Relaxed structures: I4/mmm RbAgO(110) on F-43m BN(110)

2 cells of RbAgO(110) on 9 of BN(110), with [1-1-1] along [1-10]; the film is strained by +4.8% and −2.3% in the plane and −0.3% along its normal. The learned potential PET-MAD placed the film on the substrate, for up to three pairs of terminations. DFT then relaxed up to 6 Å on each side of the interface, with the rest of the substrate held and the rest of the film rigid, and the same atoms of each slab alone.

The interface (24 Ag, 99 B, 99 N, 24 O and 24 Rb atoms), relaxed in r2SCAN+rVV10:
270
Lattice="-7.6592 0 0 -2.5531 -10.8317 0 0 0 48" pbc="T T F"
N -8.936 -8.067 6.817
N -6.383 -8.067 6.817
N -3.83 -8.067 6.817
N -6.383 -4.457 6.817
N -3.83 -4.457 6.817
N -1.277 -4.457 6.817
N -6.383 -0.846 6.817
N -3.83 -0.846 6.817
N -1.277 -0.846 6.817
B -7.66 -7.411 7.036
B -5.107 -7.411 7.036
B -2.554 -7.411 7.036
B -7.66 -3.8 7.036
B -5.107 -3.8 7.036
B -2.554 -3.8 7.036
B -7.66 -0.19 7.036
B -5.107 -0.19 7.036
B -2.554 -0.19 7.036
B -8.936 -9.031 8.039
B -6.383 -9.031 8.039
B -3.83 -9.031 8.039
B -6.383 -5.42 8.039
B -3.83 -5.42 8.039
B -1.277 -5.42 8.039
B -6.383 -1.809 8.039
B -3.83 -1.809 8.039
B -1.277 -1.809 8.039
N -7.659 -9.908 8.057
N -5.106 -9.908 8.057
N -2.553 -9.908 8.057
N -7.66 -6.298 8.057
N -5.106 -6.298 8.057
N -2.553 -6.298 8.057
N -7.66 -2.687 8.057
N -5.106 -2.687 8.057
N -2.553 -2.687 8.057
N -8.936 -8.125 9.364
N -6.383 -8.125 9.364
N -3.83 -8.125 9.364
B -7.659 -7.225 9.38
B -5.106 -7.225 9.38
B -2.553 -7.225 9.38
N -6.383 -4.515 9.364
N -3.83 -4.515 9.364
N -1.277 -4.515 9.364
B -7.659 -3.614 9.38
B -5.106 -3.614 9.38
B -2.553 -3.614 9.38
N -6.383 -0.904 9.364
N -3.83 -0.904 9.364
N -1.277 -0.904 9.364
B -7.659 -0.004 9.38
B -5.106 -0.004 9.38
B -2.553 -0.004 9.38
N -7.659 -9.929 10.633
N -5.106 -9.929 10.633
N -2.553 -9.929 10.633
B -8.936 -9.026 10.633
B -6.383 -9.026 10.633
B -3.83 -9.026 10.633
N -7.659 -6.319 10.633
N -5.106 -6.319 10.633
N -2.553 -6.319 10.633
B -6.383 -5.416 10.633
B -3.83 -5.416 10.633
B -1.277 -5.416 10.633
N -7.659 -2.708 10.633
N -5.106 -2.708 10.633
N -2.553 -2.708 10.633
B -6.383 -1.805 10.633
B -3.83 -1.805 10.633
B -1.276 -1.805 10.633
N -8.936 -8.124 11.909
N -6.383 -8.124 11.909
N -3.83 -8.124 11.909
B -7.659 -7.221 11.909
B -5.106 -7.221 11.909
B -2.553 -7.221 11.909
N -6.383 -4.513 11.909
N -3.83 -4.513 11.909
N -1.276 -4.513 11.909
B -7.659 -3.611 11.909
B -5.106 -3.611 11.909
B -2.553 -3.611 11.909
N -6.383 -0.903 11.909
N -3.83 -0.903 11.909
N -1.276 -0.903 11.909
B -5.106 0 11.909
B -2.553 0 11.909
B 0 0 11.909
N -7.659 -9.929 13.186
N -5.106 -9.929 13.186
N -2.553 -9.929 13.186
B -8.936 -9.026 13.186
B -6.383 -9.026 13.186
B -3.83 -9.026 13.186
N -7.659 -6.319 13.186
N -5.106 -6.319 13.186
N -2.553 -6.319 13.186
B -6.383 -5.416 13.186
B -3.83 -5.416 13.186
B -1.277 -5.416 13.186
N -7.659 -2.708 13.186
N -5.106 -2.708 13.186
N -2.553 -2.708 13.186
B -6.383 -1.805 13.186
B -3.83 -1.805 13.186
B -1.276 -1.805 13.186
N -8.936 -8.124 14.462
N -6.383 -8.124 14.462
N -3.83 -8.124 14.462
B -7.659 -7.221 14.462
B -5.106 -7.221 14.462
B -2.553 -7.221 14.462
N -6.383 -4.513 14.462
N -3.83 -4.513 14.462
N -1.276 -4.513 14.462
B -7.659 -3.611 14.462
B -5.106 -3.611 14.462
B -2.553 -3.611 14.462
N -6.383 -0.903 14.462
N -3.83 -0.903 14.462
N -1.276 -0.903 14.462
B -5.106 0 14.462
B -2.553 0 14.462
B 0 0 14.462
N -7.659 -9.929 15.739
N -5.106 -9.929 15.739
N -2.553 -9.929 15.739
B -8.936 -9.026 15.739
B -6.383 -9.026 15.739
B -3.83 -9.026 15.739
N -7.659 -6.319 15.739
N -5.106 -6.319 15.739
N -2.553 -6.319 15.739
B -6.383 -5.416 15.739
B -3.83 -5.416 15.739
B -1.276 -5.416 15.739
N -7.659 -2.708 15.739
N -5.106 -2.708 15.739
N -2.553 -2.708 15.739
B -6.383 -1.805 15.739
B -3.83 -1.805 15.739
B -1.276 -1.805 15.739
N -8.935 -8.128 17.016
N -6.378 -8.129 17.017
N -3.825 -8.131 17.013
B -7.657 -7.233 16.999
B -5.099 -7.232 17.008
B -2.552 -7.23 17.012
N -6.379 -4.522 17.01
N -3.828 -4.524 17.01
N -1.273 -4.518 17.004
B -7.656 -3.62 16.995
B -5.102 -3.622 16.992
B -2.553 -3.623 16.991
N -6.381 -0.908 17.005
N -3.829 -0.907 17.002
N -1.278 -0.907 17.01
B -7.657 -0.008 16.996
B -5.106 -0.008 16.999
B -2.555 -0.006 17
N -7.657 -9.916 18.323
N -5.108 -9.914 18.323
N -2.55 -9.915 18.319
B -8.932 -9.038 18.349
B -6.383 -9.038 18.35
B -3.827 -9.036 18.345
N -7.664 -6.303 18.322
N -5.105 -6.307 18.338
N -2.554 -6.305 18.335
B -6.383 -5.431 18.346
B -1.282 -5.425 18.348
N -7.66 -2.688 18.305
N -5.107 -2.69 18.296
N -2.552 -2.686 18.299
B -6.382 -1.817 18.326
B -3.83 -1.814 18.32
B -1.277 -1.814 18.329
B -3.83 -5.432 18.354
B -7.662 -7.41 19.343
B -7.665 -3.784 19.332
B -5.109 -3.781 19.319
B -2.557 -3.789 19.315
B -7.648 -0.197 19.342
B -5.1 -7.405 19.403
B -2.556 -7.389 19.421
B -5.098 -0.193 19.364
B -2.554 -0.19 19.356
N -1.282 -4.438 19.543
N -6.378 -0.862 19.534
N -3.821 -0.872 19.541
N -8.93 -8.082 19.582
N -6.386 -8.073 19.57
N -3.829 -8.095 19.567
N -6.386 -4.446 19.553
N -3.836 -4.435 19.559
N -1.272 -0.856 19.565
Rb -3.565 -9.608 22.31
O -4.694 -6.888 22.334
Ag -2.773 -6.188 22.284
Rb -2.037 -2.485 22.252
Rb -7.185 -8.079 22.439
O -6 -10.764 22.489
O -8.54 -5.476 22.489
Rb -6.12 -4.317 22.502
O -7.243 -1.48 22.526
Ag -5.348 -0.71 22.476
Ag -4.702 -6.887 24.399
Ag -6.043 -10.747 24.53
Ag -8.661 -5.396 24.516
Ag -7.286 -1.474 24.55
O -4.782 -6.893 26.454
Ag -2.908 -6.102 26.53
O -6.101 -10.725 26.574
O -8.688 -5.314 26.565
O -7.31 -1.469 26.593
Ag -5.428 -0.681 26.581
Rb -3.59 -9.667 26.696
Rb -7.292 -7.96 26.698
Rb -6.143 -4.251 26.696
Rb -2.186 -2.544 26.698
Rb -6.016 -10.668 29.324
Rb -4.864 -6.958 29.327
Rb -8.569 -5.252 29.324
Rb -7.418 -1.542 29.327
O -3.482 -9.633 29.477
Ag -9.272 -8.811 29.477
O -7.399 -7.993 29.477
O -6.035 -4.218 29.477
Ag -4.166 -3.396 29.477
O -2.293 -2.577 29.477
Ag -3.494 -9.641 31.524
Ag -7.391 -7.987 31.522
Ag -6.047 -4.225 31.524
Ag -2.284 -2.571 31.522
O -3.486 -9.623 33.571
Ag -9.274 -8.808 33.571
O -7.401 -7.995 33.567
O -6.039 -4.208 33.571
Ag -4.168 -3.393 33.571
O -2.295 -2.579 33.567
Rb -6.016 -10.668 33.723
Rb -4.867 -6.959 33.721
Rb -8.569 -5.252 33.723
Rb -7.42 -1.543 33.721
Rb -7.292 -7.96 36.349
Rb -2.186 -2.544 36.349
Rb -3.588 -9.666 36.352
Rb -6.141 -4.25 36.352
O -6.122 -10.701 36.502
O -4.759 -6.925 36.502
Ag -2.889 -6.103 36.502
O -8.675 -5.285 36.502
O -7.312 -1.51 36.502
Ag -5.442 -0.688 36.502
Ag -6.106 -10.709 38.548
Ag -4.79 -6.889 38.549
Ag -8.659 -5.293 38.548
Ag -7.343 -1.473 38.549
O -6.106 -10.741 40.592
O -4.809 -6.834 40.594
Ag -2.906 -6.076 40.627
O -8.659 -5.325 40.592
O -7.362 -1.418 40.594
Ag -5.459 -0.66 40.627
Rb -3.686 -9.646 40.88
Rb -7.217 -7.945 40.881
Rb -6.239 -4.231 40.88
Rb -2.111 -2.529 40.881

The strained slab of I4/mmm RbAgO(110) alone (24 Ag, 24 O and 24 Rb atoms), relaxed in r2SCAN+rVV10:
72
Lattice="-7.6592 0 0 -2.5531 -10.8317 0 0 0 32" pbc="T T F"
Rb -3.967 -9.671 6.698
Rb -7.5 -7.974 6.697
Rb -6.517 -4.256 6.704
Rb -2.394 -2.558 6.693
O -6.391 -10.779 6.919
O -5.08 -6.858 6.922
Ag -3.182 -6.109 6.901
O -1.283 -5.361 6.92
O -7.636 -1.44 6.922
Ag -5.737 -0.693 6.901
Ag -6.396 -10.77 8.967
Ag -5.06 -6.898 8.969
Ag -1.289 -5.352 8.968
Ag -7.615 -1.48 8.969
O -6.393 -10.765 11.015
O -5.048 -6.931 11.016
Ag -3.167 -6.14 11.024
O -1.287 -5.349 11.016
O -7.601 -1.516 11.017
Ag -5.721 -0.724 11.024
Rb -3.869 -9.7 11.165
Rb -7.571 -7.993 11.167
Rb -6.422 -4.284 11.165
Rb -2.465 -2.577 11.167
Rb -6.295 -10.701 13.793
Rb -5.144 -6.991 13.796
Rb -8.848 -5.285 13.793
Rb -7.697 -1.575 13.796
O -3.761 -9.666 13.946
Ag -9.551 -8.844 13.946
O -7.678 -8.026 13.946
O -6.314 -4.25 13.946
Ag -4.445 -3.428 13.946
O -2.572 -2.61 13.946
Ag -3.773 -9.674 15.993
Ag -7.67 -8.02 15.991
Ag -6.326 -4.258 15.993
Ag -2.563 -2.604 15.991
O -3.765 -9.656 18.04
Ag -9.553 -8.841 18.04
O -7.68 -8.028 18.036
O -6.318 -4.241 18.04
Ag -4.447 -3.425 18.04
O -2.574 -2.612 18.036
Rb -6.295 -10.701 18.192
Rb -5.146 -6.992 18.19
Rb -8.848 -5.285 18.192
Rb -7.699 -1.576 18.19
Rb -3.867 -9.699 20.821
Rb -7.571 -7.993 20.818
Rb -6.42 -4.283 20.821
Rb -2.465 -2.577 20.818
O -6.402 -10.734 20.971
O -5.038 -6.958 20.971
Ag -3.168 -6.136 20.971
O -1.295 -5.318 20.971
O -7.591 -1.542 20.971
Ag -5.721 -0.72 20.971
Ag -6.385 -10.742 23.017
Ag -5.069 -6.922 23.018
Ag -1.279 -5.326 23.017
Ag -7.622 -1.506 23.018
O -6.385 -10.774 25.061
O -5.088 -6.867 25.064
Ag -3.185 -6.109 25.096
O -1.279 -5.358 25.061
O -7.641 -1.451 25.064
Ag -5.738 -0.693 25.096
Rb -3.965 -9.679 25.349
Rb -6.518 -4.264 25.349
Rb -7.496 -7.978 25.35
Rb -2.39 -2.562 25.35
